Relaxed surfaces of Mn3SnN (Cmcm)

Miller indices refer to the conventional cell with roughly a = 3.2 Å, b = 11.8 Å, c = 7.8 Å. A slab's termination, or an adsorbate's site, needn't be the most stable one. Unless it was free, the lattice is the bulk crystal's, which may come from another functional.

A (130) slab (60 Mn, 20 N and 20 Sn atoms), relaxed in r2SCAN:
100
Lattice="7.6839 0 0 0 15.3823 0 0 0 25.345" pbc="T T F"
Sn 5.763 0.363 7.132
Sn 5.763 8.055 7.132
Mn 4.27 5.689 7.444
Mn 7.256 5.689 7.444
Mn 4.27 13.381 7.444
Mn 7.256 13.381 7.444
Mn 5.763 3.287 7.455
Mn 5.763 10.978 7.455
N 3.847 3.773 7.744
N 7.679 3.773 7.744
N 3.847 11.464 7.744
N 7.679 11.464 7.744
Mn 1.921 4.156 7.975
Mn 1.921 11.847 7.975
Mn 0.377 1.805 8.132
Mn 3.465 1.805 8.132
Sn 1.921 7.145 8.054
Mn 0.377 9.496 8.132
Mn 3.465 9.496 8.132
Sn 1.921 14.836 8.054
Sn 5.763 6.299 9.716
Sn 5.763 13.99 9.716
Mn 4.251 3.86 9.781
Mn 7.274 3.86 9.781
Mn 4.251 11.551 9.781
Mn 7.274 11.551 9.781
Mn 5.763 1.462 9.933
Mn 5.763 9.153 9.933
N 3.856 1.895 10.226
N 7.67 1.895 10.226
N 3.856 9.587 10.226
N 7.67 9.587 10.226
Mn 1.921 2.292 10.475
Mn 1.921 9.983 10.475
Mn 0.431 7.605 10.613
Mn 3.411 7.605 10.613
Mn 0.431 15.297 10.613
Mn 3.411 15.297 10.613
Sn 1.921 5.239 10.704
Sn 1.921 12.93 10.704
Sn 5.763 4.337 12.121
Sn 5.763 12.028 12.121
Mn 4.236 1.983 12.253
Mn 7.29 1.983 12.253
Mn 4.236 9.674 12.253
Mn 7.29 9.674 12.253
Mn 5.763 7.312 12.382
Mn 5.763 15.003 12.382
N 0 0 12.673
N 3.842 0 12.673
N 0 7.691 12.673
N 3.842 7.691 12.673
Mn 1.921 0.379 12.963
Mn 1.921 8.071 12.963
Mn 0.394 5.708 13.092
Mn 3.448 5.708 13.092
Mn 0.394 13.4 13.092
Mn 3.448 13.4 13.092
Sn 1.921 3.354 13.224
Sn 1.921 11.045 13.224
Sn 5.763 2.452 14.641
Sn 5.763 10.143 14.641
Mn 4.273 0.086 14.732
Mn 7.253 0.086 14.732
Mn 4.273 7.777 14.732
Mn 7.253 7.777 14.732
Mn 5.763 5.4 14.87
Mn 5.763 13.091 14.87
N 0.014 5.796 15.119
N 3.828 5.796 15.119
N 0.014 13.487 15.119
N 3.828 13.487 15.119
Mn 1.921 6.229 15.412
Mn 1.921 13.921 15.412
Sn 1.921 1.392 15.629
Mn 0.409 3.831 15.564
Mn 3.433 3.831 15.564
Sn 1.921 9.083 15.629
Mn 0.409 11.522 15.564
Mn 3.433 11.522 15.564
Mn 4.219 5.886 17.213
Mn 7.307 5.886 17.213
Mn 4.219 13.577 17.213
Mn 7.307 13.577 17.213
Sn 5.763 0.546 17.291
Sn 5.763 8.237 17.291
Mn 5.763 3.535 17.37
Mn 5.763 11.227 17.37
N 0.005 3.918 17.601
N 3.837 3.918 17.601
N 0.005 11.609 17.601
N 3.837 11.609 17.601
Mn 0.428 2.002 17.901
Mn 3.414 2.002 17.901
Mn 1.921 4.404 17.89
Mn 0.428 9.693 17.901
Mn 3.414 9.693 17.901
Mn 1.921 12.095 17.89
Sn 1.921 7.328 18.213
Sn 1.921 15.019 18.213
